Relaxed surfaces of ZnSnSb2 (F-43m)

Miller indices refer to the conventional cell with roughly a = 12.6 Å. A slab's termination, or an adsorbate's site, needn't be the most stable one. Unless it was free, the lattice is the bulk crystal's, which may come from another functional.

A (111) slab (16 Sb, 8 Sn and 8 Zn atoms), relaxed in r2SCAN+rVV10 with the first 16 atoms held:
32
Lattice="8.8862 0 0 -4.4431 7.6957 0 0 0 26.1522" pbc="T T F"
Zn 0 0 10.524
Sn -2.097 3.919 10.656
Sn 2.097 3.919 10.656
Sn 0 7.552 10.656
Sb 4.443 2.565 11.614
Sb 0 2.363 11.757
Sb -2.396 6.514 11.757
Sb 2.396 6.514 11.757
Zn 0 2.738 14.396
Zn -2.072 6.327 14.396
Zn 2.072 6.327 14.396
Sn 4.443 2.565 14.487
Sb 2.047 1.182 15.099
Sb 6.84 1.182 15.099
Sb 4.443 5.332 15.099
Sb 0 5.13 15.242
Sn 0 5.13 6.527
Zn 2.187 1.263 7.725
Zn 6.699 1.263 7.725
Zn 4.443 5.17 7.725
Sb 4.443 0.005 7.845
Sb 2.225 3.846 7.845
Sb 6.661 3.846 7.845
Sb 0 0 7.895
Sn 2.246 1.296 17.927
Sn 6.641 1.296 17.927
Zn 0 5.13 17.865
Sn 4.443 5.103 17.927
Sb -2.102 3.917 19.001
Sb 2.102 3.917 19.001
Sb 0 7.558 19.001
Sb 0 0 19.149

A (110) slab (24 Sb, 12 Sn and 12 Zn atoms), relaxed in r2SCAN+rVV10:
48
Lattice="8.8862 0 0 0 12.567 0 0 0 27.9592" pbc="T T F"
Sb 2.315 2.958 7.091
Sb 6.572 2.958 7.091
Sn 0 4.272 7.855
Zn 4.443 4.276 7.916
Sb 4.443 6.424 9.3
Sb 0 12.32 9.341
Sb 4.443 12.449 9.251
Sb 0 6.523 9.539
Sn 2.144 1.572 9.603
Sn 6.742 1.572 9.603
Zn 2.349 7.586 10.057
Zn 6.537 7.586 10.057
Zn 4.443 4.99 11.506
Sb 2.032 9.62 11.643
Sb 6.854 9.62 11.643
Sn 0 4.639 11.699
Sn 4.443 11.125 11.768
Zn 0 11.399 11.803
Sb 2.441 3.232 11.891
Sb 6.445 3.232 11.891
Sb 0 0.16 13.98
Sb 4.443 0.321 13.98
Zn 2.104 1.61 13.98
Zn 6.782 1.61 13.98
Sb 4.443 6.127 13.98
Sb 0 6.398 13.98
Sn 2.357 8.062 13.98
Sn 6.529 8.062 13.98
Sb 2.441 3.232 16.068
Sb 6.445 3.232 16.068
Sn 4.443 11.125 16.191
Zn 0 11.399 16.156
Sn 0 4.639 16.261
Sb 2.032 9.62 16.316
Sb 6.854 9.62 16.316
Zn 4.443 4.99 16.453
Zn 2.349 7.586 17.903
Zn 6.537 7.586 17.903
Sn 2.144 1.572 18.356
Sn 6.742 1.572 18.356
Sb 0 6.523 18.42
Sb 0 12.32 18.618
Sb 4.443 6.424 18.659
Sb 4.443 12.449 18.708
Zn 4.443 4.276 20.043
Sn 0 4.272 20.105
Sb 2.315 2.958 20.868
Sb 6.572 2.958 20.868

A (331) slab (32 Sb, 16 Sn and 16 Zn atoms), relaxed in r2SCAN+rVV10 with the first 31 atoms held:
64
Lattice="8.8862 0 0 4.4431 19.3671 0 0 0 27.6634" pbc="T T F"
Sn 4.443 13.137 11.243
Zn 2.072 3.465 11.368
Zn 6.814 3.465 11.368
Sb 4.443 2.279 11.647
Sb 8.886 2.039 11.704
Sb 6.84 11.762 11.874
Sb 10.933 11.762 11.874
Sn 6.789 16.904 12.765
Sn 10.984 16.904 12.765
Sn 8.886 7.078 12.926
Zn 4.443 7.272 12.906
Sb 2.396 5.566 12.975
Sb 6.49 5.566 12.975
Sb 4.443 15.29 13.145
Sb 8.886 15.049 13.202
Sn 4.443 0.905 14.126
Zn 8.886 1.088 14.057
Zn 6.515 10.6 14.251
Zn 11.257 10.6 14.251
Sb 8.886 9.415 14.53
Sb 4.443 9.174 14.587
Sb 6.49 18.898 14.757
Sb 11.283 18.898 14.757
Sn 2.097 4.672 15.648
Sn 6.789 4.672 15.648
Sn 4.443 14.214 15.809
Zn 8.886 14.407 15.789
Sb 6.84 12.701 15.858
Sb 10.933 12.701 15.858
Sb 4.443 3.058 16.029
Sb 8.886 2.817 16.085
Sb 6.745 10.331 7.288
Sb 11.028 10.331 7.288
Sn 4.443 11.819 7.689
Zn 8.886 11.787 7.772
Sb 8.886 14.192 8.64
Sb 4.443 14.455 8.713
Zn 6.805 15.545 9.08
Zn 10.967 15.545 9.08
Sn 4.443 0.343 9.45
Sn 2.271 9.592 10.061
Sn 6.615 9.592 10.061
Sb 6.694 17.916 10.136
Sb 11.079 17.916 10.136
Sb 8.886 7.849 10.161
Sb 4.443 7.811 10.304
Zn 4.443 19.169 10.478
Zn 8.886 13.331 11.122
Zn 6.803 17.301 16.786
Zn 10.969 17.301 16.786
Zn 4.443 7.98 16.912
Sn 8.886 8.101 17.033
Sb 4.443 16.475 17.562
Sb 2.311 6.581 17.682
Sb 6.575 6.581 17.682
Sb 8.886 16.24 17.684
Sn 6.607 11.554 18.436
Sn 11.166 11.554 18.436
Sb 4.443 9.812 18.888
Sb 8.886 9.987 19.178
Zn 8.886 14.501 19.563
Sn 4.443 14.563 19.64
Sb 6.745 13.403 20.635
Sb 11.027 13.403 20.635

A (210) slab (32 Sb, 16 Sn and 16 Zn atoms), relaxed in r2SCAN+rVV10 with the first 29 atoms held:
64
Lattice="12.567 0 0 -6.2835 14.0504 0 0 0 28.0711" pbc="T T F"
Sb -3.142 9.614 11.805
Sb 0 2.81 11.916
Sb 6.284 2.81 11.916
Sb 3.142 10.057 12.027
Sn 1.659 7.688 12.501
Zn 11.102 0.844 12.571
Sn 4.625 0.585 12.658
Zn 7.749 7.775 12.76
Sb 9.425 5.731 13.1
Sb 0.247 12.645 13.321
Sb 6.036 12.645 13.321
Sb 3.142 5.51 13.542
Zn 1.465 3.465 13.882
Sn -1.659 10.655 13.984
Sn 7.942 3.552 14.141
Zn 4.818 10.396 14.071
Sb 9.425 1.184 14.616
Sb 0 8.43 14.726
Sb 6.284 8.43 14.726
Sb 3.142 1.626 14.837
Sn -4.625 13.309 15.311
Zn 4.818 6.464 15.381
Sn -1.659 6.205 15.468
Zn 1.465 13.395 15.57
Sb 3.142 11.351 15.91
Sb 0.247 4.215 16.131
Sb 6.036 4.215 16.131
Sb -3.142 11.13 16.352
Zn 7.749 9.086 16.692
Sb 3.688 8.29 7.438
Zn 1.944 10.029 7.832
Sn 1.799 6.272 8.215
Sb 3.583 4.167 8.887
Sb 0.165 11.295 9.055
Sb 5.682 11.805 9.202
Zn -1.552 13.068 9.226
Sn 4.79 9.138 9.942
Zn -1.074 9.394 10.239
Zn 1.905 2.802 10.255
Sb -0.029 7.011 10.34
Sb 2.881 0.214 10.435
Sb 6.659 7.073 10.41
Sb 3.774 13.497 10.518
Zn 1.646 12.042 11.109
Sn -4.832 11.891 11.213
Sn 4.768 5.143 11.282
Zn -1.126 5.038 11.63
Zn 5.157 1.773 16.447
Sn 11.095 2.102 16.698
Sn 1.704 9.075 16.917
Sb 3.138 6.681 17.516
Sb 0.381 0.175 17.687
Sn 8.282 4.736 17.715
Sb -3.089 7.256 17.692
Sb 0.032 13.992 17.697
Zn -1.022 11.69 17.858
Sn 4.888 12.044 18.11
Zn 8.381 0.586 19.021
Sn 4.352 8.69 18.987
Sb 6.737 10.037 18.998
Sb 9.742 2.822 19.115
Sb -0.158 9.521 19.056
Sn 2.299 10.566 19.862
Sb 3.529 12.946 20.471
